Relaxed surfaces of TlYTe2 (R-3m)

Miller indices refer to the conventional cell with roughly a = 4.4 Å, c = 24.3 Å. A slab's termination, or an adsorbate's site, needn't be the most stable one. Unless it was free, the lattice is the bulk crystal's, which may come from another functional.

A (0001) slab (8 Te, 4 Tl and 4 Y atoms), relaxed in r2SCAN+rVV10:
16
Lattice="4.4141 0 0 0 7.6455 0 0 0 31.4719" pbc="T T F"
Tl 0 0.056 8.029
Te 0 2.579 9.94
Te 2.207 6.348 9.936
Y 2.207 1.292 11.654
Y 0 5.077 11.721
Te 0 7.641 13.419
Te 2.207 3.824 13.451
Tl 2.207 6.397 15.694
Tl 0 2.523 15.778
Te 0 5.096 18.021
Te 2.207 1.278 18.053
Y 2.207 3.843 19.751
Y 0 7.627 19.818
Te 0 2.572 21.536
Te 2.207 6.341 21.532
Tl 2.207 1.219 23.442

A (0001) slab (4 Te, 2 Tl and 2 Y atoms), relaxed in r2SCAN+rVV10 with the first 3 atoms held:
8
Lattice="4.4141 0 0 -2.2071 3.8227 0 0 0 29.1748" pbc="T T F"
Tl 0 0 13.439
Te 0 2.548 15.736
Y 2.207 1.274 17.482
Te 0 0 7.963
Y 0 2.548 9.541
Te 2.207 1.274 11.445
Te 0 0 19.347
Tl 0 2.548 21.408

A (10-17) slab (24 Te, 12 Tl and 12 Y atoms), relaxed in r2SCAN+rVV10:
48
Lattice="8.8282 0 0 -2.2071 12.0392 0 0 0 30.7048" pbc="T T F"
Tl 6.618 11.66 7.856
Te 0.003 9.435 8.493
Te 4.413 9.429 8.492
Y 2.203 7.402 9.202
Y 6.626 7.423 9.219
Te 0.005 5.322 9.306
Te 4.411 5.329 9.313
Tl 2.236 2.921 10.214
Tl 6.592 2.91 10.248
Te 0 0.364 11.044
Te 4.414 0.357 11.03
Y 0.016 10.32 11.476
Y 4.398 10.318 11.472
Te 2.207 8.185 12.039
Te 6.622 8.206 12.055
Tl -0.007 5.662 12.676
Tl 4.422 5.669 12.687
Te 2.202 3.177 13.607
Te 6.626 3.178 13.621
Y 4.417 1.047 14.033
Y -0.003 1.053 14.085
Te -0.002 10.987 14.487
Te 4.416 10.984 14.487
Tl 2.202 8.492 15.35
Tl 6.626 8.501 15.355
Te 0.002 6.006 16.218
Te 4.412 6.009 16.218
Y 2.21 3.901 16.62
Y 6.618 3.907 16.671
Te 0.005 1.777 17.098
Te 4.409 1.776 17.083
Tl 0.007 11.331 18.029
Tl 4.407 11.324 18.017
Te 2.206 8.787 18.65
Te 6.621 8.808 18.666
Y -0.016 6.673 19.229
Y 4.43 6.675 19.233
Te 2.207 4.59 19.66
Te 6.621 4.597 19.674
Tl -0.029 2.033 20.491
Tl 4.444 2.044 20.457
Te -0.005 11.671 21.399
Te 4.418 11.664 21.392
Y 2.202 9.57 21.486
Y 6.625 9.591 21.502
Te -0.003 7.558 22.212
Te 4.415 7.564 22.213
Tl 2.21 5.333 22.849

A (10-14) slab (10 Te, 5 Tl and 5 Y atoms), relaxed in r2SCAN+rVV10:
20
Lattice="4.4141 0 0 0 9.5583 0 0 0 28.5294" pbc="T T F"
Te 0 6.074 7.62
Tl 2.207 3.424 7.773
Te 0 0.709 7.884
Y 2.207 8.119 8.048
Tl 0 5.567 10.924
Y 0 0.787 10.983
Te 2.207 8.156 10.993
Te 2.207 2.926 11.132
Te 0 0.603 14.065
Y 2.207 2.741 14.265
Tl 2.207 7.52 14.265
Te 0 4.879 14.464
Te 2.207 2.555 17.398
Y 0 4.694 17.546
Te 2.207 6.884 17.537
Tl 0 9.473 17.606
Y 2.207 6.921 20.481
Te 0 4.772 20.646
Tl 2.207 2.058 20.756
Te 0 8.966 20.909
